Relaxed point defects in CuBS2 (I-42d)

Each is one defect in a periodic cell, named by the atoms that it adds and removes. Nearby atoms may have rearranged, and its site needn't be the most stable one. Unless it was free, the lattice is the bulk crystal's, which may come from another functional.

Ni in place of one Cu atom (B16Cu15NiS32, charge +1, atomic moments summing to 1.8 μB), loosely relaxed in r2SCAN:
64
Lattice="-9.9757 0 0 0 -9.9757 0 -4.9878 -4.9878 9.0417" pbc="T T T"
B -2.492 -7.506 0.027
B -7.483 -2.474 0.02
Ni -9.974 -9.978 0.154
S -8.402 -8.706 1.121
S -3.491 -8.728 1.147
S -6.484 -6.217 1.12
S -1.507 -6.234 1.128
S -8.466 -3.734 1.125
S -3.486 -3.749 1.118
S -1.577 -1.258 1.117
S -6.484 -1.237 1.142
Cu -9.961 -7.517 2.22
Cu -10.009 -2.469 2.214
B -7.458 -9.992 2.287
B -2.521 -9.96 2.289
Cu -5.006 -7.477 2.261
B -7.482 -4.985 2.254
B -2.496 -4.991 2.254
Cu -4.983 -2.506 2.258
S -8.737 -10.963 3.389
S -3.749 -10.967 3.407
S -11.227 -8.993 3.393
S -6.233 -8.989 3.406
S -8.736 -5.98 3.373
S -3.747 -5.969 3.387
S -11.225 -3.999 3.373
S -6.24 -4.009 3.386
B -9.974 -9.977 4.525
B -4.991 -9.977 4.542
Cu -7.485 -7.474 4.512
Cu -2.499 -7.477 4.509
B -9.98 -4.99 4.507
B -4.99 -4.987 4.519
Cu -12.454 -2.49 4.515
Cu -7.476 -2.49 4.509
S -10.963 -6.233 5.636
S -5.977 -6.227 5.644
S -8.987 -3.74 5.636
S -3.997 -3.739 5.644
S -10.948 -11.221 5.654
S -5.974 -11.235 5.66
S -8.998 -8.721 5.651
S -4.006 -8.71 5.663
B -9.969 -12.478 6.777
B -4.965 -12.479 6.783
Cu -12.466 -9.969 6.77
Cu -7.498 -9.989 6.772
B -9.983 -7.476 6.773
B -5.01 -7.47 6.785
Cu -12.478 -5.011 6.767
Cu -7.479 -4.968 6.771
S -11.224 -13.46 7.899
S -6.211 -13.49 7.938
S -13.712 -11.483 7.9
S -8.709 -11.519 7.909
S -6.251 -8.473 7.901
S -11.249 -8.44 7.908
S -13.743 -6.47 7.929
S -8.739 -6.493 7.893
B -12.441 -12.443 9.014
Cu -9.973 -9.971 9.002
Cu -4.987 -9.97 9.025
B -7.515 -7.51 9.01
Cu -9.972 -4.981 9.028

Ni in place of one Cu atom (B16Cu15NiS32, charge +3, atomic moments summing to 1.8 μB), relaxed in r2SCAN:
64
Lattice="-9.9757 0 0 0 -9.9757 0 -4.9878 -4.9878 9.0417" pbc="T T T"
Cu -4.977 -9.967 0.005
B -2.522 -7.445 0.039
Cu -4.975 -4.977 0.024
B -7.466 -2.528 0.026
S -8.514 -8.755 1.098
S -3.48 -8.72 1.138
S -6.519 -6.244 1.13
S -1.5 -6.213 1.143
S -8.471 -3.746 1.144
S -3.458 -3.721 1.142
S -6.497 -1.248 1.124
S -1.463 -1.211 1.101
B -7.503 -9.994 2.255
B -2.478 -9.952 2.265
Cu -9.968 -7.492 2.258
Cu -5.003 -7.489 2.252
B -7.49 -4.991 2.273
B -2.485 -4.973 2.28
Cu -9.995 -2.507 2.259
Cu -4.993 -2.511 2.25
S -8.743 -10.971 3.39
S -3.736 -10.965 3.371
S -11.219 -8.983 3.4
S -6.252 -8.995 3.366
S -8.739 -5.98 3.402
S -3.748 -5.973 3.385
S -11.219 -3.996 3.413
S -6.241 -4.007 3.389
Cu -12.455 -12.457 4.522
B -9.979 -9.976 4.533
B -4.996 -9.978 4.497
Cu -12.461 -7.468 4.521
Cu -7.471 -7.491 4.507
B -9.976 -4.986 4.544
B -4.998 -4.99 4.52
Cu -7.471 -2.498 4.51
S -5.979 -11.213 5.635
S -4.003 -8.733 5.628
S -4.009 -3.735 5.65
S -10.96 -11.22 5.662
S -8.982 -8.721 5.653
S -10.964 -6.23 5.667
S -5.973 -6.234 5.654
S -8.976 -3.735 5.668
B -9.975 -12.464 6.797
B -4.981 -12.436 6.761
Cu -12.473 -9.978 6.771
Cu -7.491 -10.001 6.776
B -9.97 -7.479 6.791
B -4.999 -7.505 6.759
Cu -12.502 -5.014 6.799
Cu -7.457 -4.982 6.816
S -11.234 -13.463 7.91
S -6.265 -13.403 7.922
S -13.725 -11.474 7.899
S -8.744 -11.469 7.934
S -11.217 -8.484 7.918
S -6.24 -8.478 7.899
S -13.7 -6.549 7.914
S -8.729 -6.493 7.921
Ni -4.989 -4.986 8.847
B -12.492 -12.473 9.02
Cu -14.95 -9.971 9.033
B -7.47 -7.481 9.027

Ni in place of one Cu atom (B16Cu15NiS32, atomic moments summing to 0.9 μB), loosely relaxed in r2SCAN:
64
Lattice="-9.9757 0 0 0 -9.9757 0 -4.9878 -4.9878 9.0417" pbc="T T T"
B -2.501 -7.478 0.004
B -7.472 -2.506 0.005
S -8.455 -8.738 1.087
S -3.482 -8.726 1.127
S -6.496 -6.232 1.129
S -1.513 -6.227 1.131
S -8.457 -3.745 1.135
S -3.476 -3.744 1.13
S -6.491 -1.25 1.129
S -1.515 -1.236 1.085
B -7.478 -9.985 2.248
B -2.493 -9.975 2.245
Cu -9.962 -7.504 2.224
Cu -10.003 -2.489 2.229
Cu -4.993 -7.482 2.255
B -7.479 -4.996 2.263
B -2.494 -4.991 2.263
Cu -4.994 -2.504 2.259
S -8.738 -10.967 3.374
S -3.741 -10.963 3.383
S -11.222 -8.995 3.373
S -6.239 -8.996 3.382
S -8.737 -5.983 3.382
S -3.748 -5.972 3.394
S -11.223 -4.007 3.384
S -6.236 -4.017 3.394
B -9.973 -9.979 4.506
B -4.988 -9.979 4.517
Cu -7.477 -7.479 4.51
Cu -2.491 -7.483 4.506
B -9.975 -4.994 4.516
B -4.986 -4.992 4.531
Cu -7.48 -2.488 4.504
Cu -2.493 -2.491 4.508
S -10.949 -11.223 5.637
S -5.967 -11.23 5.647
S -8.998 -8.724 5.641
S -10.957 -6.238 5.646
S -8.986 -3.738 5.643
S -4.004 -8.721 5.65
S -5.971 -6.235 5.657
S -3.999 -3.738 5.656
B -9.971 -12.474 6.772
B -4.98 -12.474 6.79
Cu -12.469 -9.982 6.76
Cu -7.49 -9.98 6.759
B -9.977 -7.488 6.778
B -4.992 -7.488 6.791
Cu -12.488 -5.016 6.784
Cu -7.476 -4.971 6.784
S -11.226 -13.453 7.898
S -6.234 -13.452 7.945
S -13.713 -11.485 7.905
S -8.729 -11.492 7.9
S -11.229 -8.473 7.907
S -6.247 -8.476 7.905
S -13.726 -6.508 7.946
S -8.733 -6.506 7.9
B -12.458 -12.466 9.032
Cu -9.972 -9.976 9.027
Cu -4.984 -9.971 9.036
B -7.49 -7.497 9.032
Cu -9.975 -4.985 9.023
Ni -4.982 -4.986 9.03

Ni in place of one Cu atom (B32Cu31NiS64, charge -1), relaxed in r2SCAN:
128
Lattice="0 -9.9757 -9.0417 -9.9757 0 -9.0417 9.9757 0 -9.0417" pbc="T T T"
S -1.242 -8.999 -23.727
B 4.986 -9.97 -22.598
S -4.01 -8.727 -21.47
S 0.983 -8.727 -21.468
S -0.981 -6.234 -21.472
B -4.994 -7.485 -20.335
B 0.002 -7.479 -20.343
Cu -2.488 -4.981 -20.34
S -6.239 -8.464 -19.21
S -1.248 -8.46 -19.21
S 3.744 -8.458 -19.211
S -3.741 -6.499 -19.209
S 1.249 -6.5 -19.212
S -1.247 -3.464 -19.207
Cu 4.999 -9.973 -18.089
B -7.506 -7.51 -18.06
B -2.497 -7.481 -18.076
B 2.497 -7.479 -18.08
Cu -4.986 -4.989 -18.074
Cu -0.001 -4.981 -18.091
B -2.469 -2.466 -18.06
S -8.515 -8.776 -16.992
S -3.478 -8.732 -16.953
S 1.516 -8.73 -16.953
S 6.515 -8.732 -16.957
S -1.516 -6.232 -16.95
S 3.479 -6.232 -16.953
S 1.51 -3.74 -16.954
S -1.461 -1.202 -16.991
S -6.51 -6.245 -16.943
S -3.464 -3.732 -16.945
B -7.512 -9.963 -15.846
Cu -9.968 -7.505 -15.84
Cu -4.99 -7.486 -15.821
Cu 0.001 -7.481 -15.828
Cu 4.999 -7.49 -15.837
B -7.482 -4.995 -15.816
B -2.492 -4.98 -15.816
B 2.491 -4.982 -15.827
Cu -4.983 -2.492 -15.821
Cu -0.006 -2.473 -15.839
B -2.462 -0.012 -15.847
S -6.238 -8.999 -14.696
S -1.246 -8.994 -14.695
S 3.747 -8.996 -14.692
S -8.735 -5.972 -14.695
S -3.74 -5.968 -14.689
S 1.248 -5.965 -14.692
S 6.234 -5.969 -14.692
S -6.233 -4.008 -14.69
S -1.238 -4.004 -14.696
S 3.743 -4.007 -14.693
S -3.735 -0.976 -14.695
S 1.245 -0.976 -14.683
Cu -7.481 -7.484 -13.576
Cu -2.49 -7.484 -13.562
Cu 2.491 -7.485 -13.57
Cu 7.485 -7.486 -13.569
B -9.969 -4.986 -13.558
B -4.988 -4.988 -13.558
B -0.006 -4.991 -13.558
B 4.988 -4.989 -13.559
Cu -2.491 -2.493 -13.576
Cu 2.494 -2.491 -13.569
B -4.986 -0.007 -13.556
B 0 0 -13.561
S -4.001 -8.734 -12.424
S 0.976 -8.73 -12.436
S -5.968 -6.238 -12.432
S -0.977 -6.243 -12.425
S 4.005 -6.237 -12.431
S -8.999 -3.734 -12.424
S -4.007 -3.739 -12.431
S 0.981 -3.743 -12.429
S 5.97 -3.74 -12.43
S -0.982 -1.25 -12.428
S 4.011 -1.25 -12.429
S -5.975 -1.243 -12.425
Cu -2.469 -9.97 -11.294
B -4.978 -7.481 -11.303
B -0.011 -7.511 -11.273
Cu -7.484 -4.986 -11.312
Cu -2.491 -4.992 -11.312
Cu 2.489 -4.998 -11.298
B -9.963 -2.465 -11.273
B -4.996 -2.494 -11.303
B 0 -2.496 -11.301
B 4.996 -2.49 -11.293
Cu -2.496 -0.002 -11.305
Cu 2.498 -0.001 -11.305
S -3.727 -6.51 -10.177
S 1.248 -6.513 -10.166
S -6.247 -3.465 -10.176
S -1.246 -3.476 -10.169
S 3.743 -3.478 -10.166
S -3.741 -1.517 -10.17
S 1.251 -1.515 -10.169
S 6.241 -1.511 -10.169
S -1.2 -8.515 -10.13
S -8.773 -1.46 -10.131
B -2.463 -7.507 -9.057
Cu -4.986 -4.988 -9.067
B -7.513 -2.47 -9.057
Cu 0.005 -4.996 -9.049
B -2.497 -2.498 -9.038
B 2.498 -2.496 -9.035
Cu -4.996 -0.004 -9.047
Cu 0.002 -0.001 -9.048
S -1.509 -6.237 -7.911
S -3.479 -3.745 -7.913
S 1.516 -3.745 -7.91
S -6.515 -1.244 -7.914
S -1.515 -1.247 -7.91
S 3.478 -1.245 -7.91
B -2.49 -4.994 -6.786
Cu -4.997 -2.489 -6.796
Cu 0 -2.498 -6.786
B -2.496 0.001 -6.777
B 2.498 0 -6.777
S -1.246 -4.012 -5.651
S 1.249 -0.982 -5.652
S -3.745 -0.98 -5.649
Cu -2.487 -2.492 -4.529
Cu 2.494 -2.494 -4.52
B 0.001 -0.001 -4.513
S -0.975 -1.248 -3.396
Cu 2.472 -0.008 -2.251
Ni 0.002 -0.002 -0.009
